Relaxed structures: Fddd TiSi2(111) on P63/m Si3N4(10-10)

2 cells of TiSi2(111) on 2 of Si3N4(10-10), with [01-1] along [0001]; the film is strained by +0.6% and −2.5% in the plane and +0.8% along its normal. The learned potential PET-MAD placed the film on the substrate, for up to three pairs of terminations. DFT then relaxed up to 6 Å on each side of the interface, with the rest of the substrate held and the rest of the film rigid, and the same atoms of each slab alone.

The interface (48 N, 68 Si and 16 Ti atoms), relaxed in r2SCAN+rVV10:
132
Lattice="5.8054 0 0 0 7.5971 0 0 0 48" pbc="T T F"
N 2.179 3.792 7.242
N 5.082 3.792 7.242
N 2.175 6.566 7.36
N 5.078 6.566 7.36
Si 0.724 7.366 7.422
Si 3.627 7.366 7.422
N 0.725 1.39 7.544
N 3.628 1.39 7.544
Si 2.177 2.332 7.948
Si 5.08 2.332 7.948
Si 2.178 5.009 8.316
Si 5.08 5.009 8.316
N 0.726 5.274 9.271
N 3.629 5.274 9.271
N 2.177 2.349 9.705
N 5.08 2.349 9.705
Si 0.726 2.409 10.648
Si 3.629 2.409 10.648
Si 0.724 5.399 11.008
Si 3.627 5.399 11.008
N 2.175 6.233 11.45
N 5.078 6.233 11.45
N 0.725 1.015 11.666
N 3.628 1.015 11.666
N 0.725 3.803 11.672
N 3.628 3.803 11.672
Si 2.177 0.215 12.159
Si 5.08 0.215 12.159
Si 0.726 3.583 13.394
Si 3.628 3.583 13.394
N 2.177 0 13.873
N 5.08 0 13.873
N 2.177 2.776 13.894
N 5.08 2.776 13.894
N 0.726 5.169 14.095
N 3.628 5.169 14.095
Si 2.177 6.005 14.544
Si 5.08 6.005 14.544
Si 2.177 1.377 14.917
Si 5.08 1.377 14.917
N 0.726 1.406 15.865
N 3.628 1.406 15.865
N 2.177 6.191 16.267
N 5.08 6.191 16.267
Si 0.726 6.22 17.216
Si 3.628 6.22 17.216
Si 0.726 1.592 17.588
Si 3.628 1.592 17.588
N 2.177 2.428 18.038
N 5.08 2.428 18.038
N 0.726 4.821 18.239
N 3.628 4.821 18.239
N 0.726 0 18.259
N 3.628 0 18.259
Si 2.177 4.014 18.738
Si 5.08 4.014 18.738
Si 0.726 7.382 19.974
Si 3.628 7.382 19.974
N 2.176 3.797 20.449
N 5.081 3.797 20.442
N 2.176 6.574 20.48
N 5.081 6.573 20.478
N 0.726 1.369 20.68
N 3.628 1.368 20.675
Si 2.179 2.208 21.124
Si 5.077 2.21 21.117
Si 2.176 5.169 21.496
Si 5.08 5.165 21.492
N 0.722 5.173 22.449
N 3.631 5.185 22.438
N 2.187 2.419 22.846
N 5.068 2.445 22.828
Si 0.716 2.43 23.773
Si 3.636 2.411 23.801
Si 0.726 5.28 24.181
Si 3.632 5.286 24.164
N 0.687 0.902 24.555
N 2.184 6.127 24.58
N 5.075 6.103 24.646
N 3.647 0.925 24.723
N 0.733 3.721 24.908
N 3.651 3.732 24.889
Si 2.153 0.152 25.101
Si 5.099 0.11 25.277
Si 0.574 3.721 26.721
Si 3.894 3.724 26.678
Si 0.999 0.027 27.134
Ti 5.127 5.875 27.738
Si 3.358 7.525 27.688
Ti 2.275 2.203 27.951
Ti 2.175 5.255 28.54
Ti 5.172 1.587 28.605
Si 4.136 3.803 29.22
Si 1.343 0.037 29.365
Si 1.189 3.066 29.979
Si 4.163 6.829 29.983
Si 3.194 1.53 30.322
Si 0.247 5.292 30.268
Si 3.061 4.573 31.23
Si 0.139 0.778 31.288
Ti 5.056 3.103 31.598
Ti 2.167 6.88 31.608
Ti 2.078 2.332 32.499
Ti 4.981 6.13 32.499
Si 4.064 0.844 32.844
Si 1.161 4.643 32.844
Si 1.123 0.088 33.758
Si 4.026 3.887 33.758
Si 0.102 2.327 34.072
Si 3.004 6.125 34.072
Si 2.968 1.569 34.98
Si 0.065 5.368 34.98
Ti 4.95 0.08 35.328
Ti 2.048 3.879 35.328
Ti 4.873 3.131 36.215
Ti 1.971 6.929 36.215
Si 1.089 1.647 36.551
Si 3.992 5.445 36.551
Si 3.883 0.892 37.497
Si 0.981 4.69 37.497
Si 2.897 3.16 37.816
Si 5.8 6.958 37.816
Si 5.726 2.381 38.526
Si 2.823 6.179 38.526
Ti 1.923 0.921 39.153
Ti 4.826 4.72 39.153
Ti 4.737 0.214 39.928
Ti 1.834 4.012 39.928
Si 3.694 2.477 40.316
Si 0.791 6.275 40.316
Si 0.196 2.329 40.861
Si 3.099 6.128 40.861

The strained slab of Fddd TiSi2(111) alone (32 Si and 16 Ti atoms), relaxed in r2SCAN+rVV10:
48
Lattice="5.8054 0 0 0 7.5971 0 0 0 28" pbc="T T F"
Si 1.026 0.043 6.98
Si 3.929 3.842 6.98
Si 0.417 3.696 7.591
Si 3.319 7.494 7.591
Ti 2.288 2.177 7.939
Ti 5.191 5.975 7.939
Ti 5.111 1.474 8.728
Ti 2.209 5.272 8.728
Si 4.165 3.768 9.329
Si 1.263 7.567 9.329
Si 1.221 3.026 10.066
Si 4.124 6.824 10.066
Si 3.145 1.469 10.398
Si 0.242 5.267 10.398
Si 0.153 0.741 11.341
Si 3.056 4.54 11.341
Ti 5.062 3.056 11.663
Ti 2.159 6.854 11.663
Ti 2.074 2.292 12.582
Ti 4.977 6.09 12.582
Si 4.06 0.805 12.928
Si 1.157 4.603 12.928
Si 1.12 0.048 13.842
Si 4.022 3.847 13.842
Si 0.098 2.287 14.155
Si 3 6.086 14.155
Si 2.964 1.53 15.063
Si 0.061 5.328 15.063
Ti 4.947 0.04 15.412
Ti 2.044 3.839 15.412
Ti 4.87 3.091 16.299
Ti 1.967 6.89 16.299
Si 1.086 1.607 16.635
Si 3.988 5.405 16.635
Si 3.879 0.852 17.581
Si 0.977 4.651 17.581
Si 2.893 3.12 17.899
Si 5.796 6.919 17.899
Si 5.722 2.341 18.609
Si 2.82 6.139 18.609
Ti 1.92 0.881 19.237
Ti 4.822 4.68 19.237
Ti 4.733 0.174 20.012
Ti 1.83 3.972 20.012
Si 3.69 2.437 20.4
Si 0.787 6.236 20.4
Si 0.193 2.289 20.944
Si 3.095 6.088 20.944
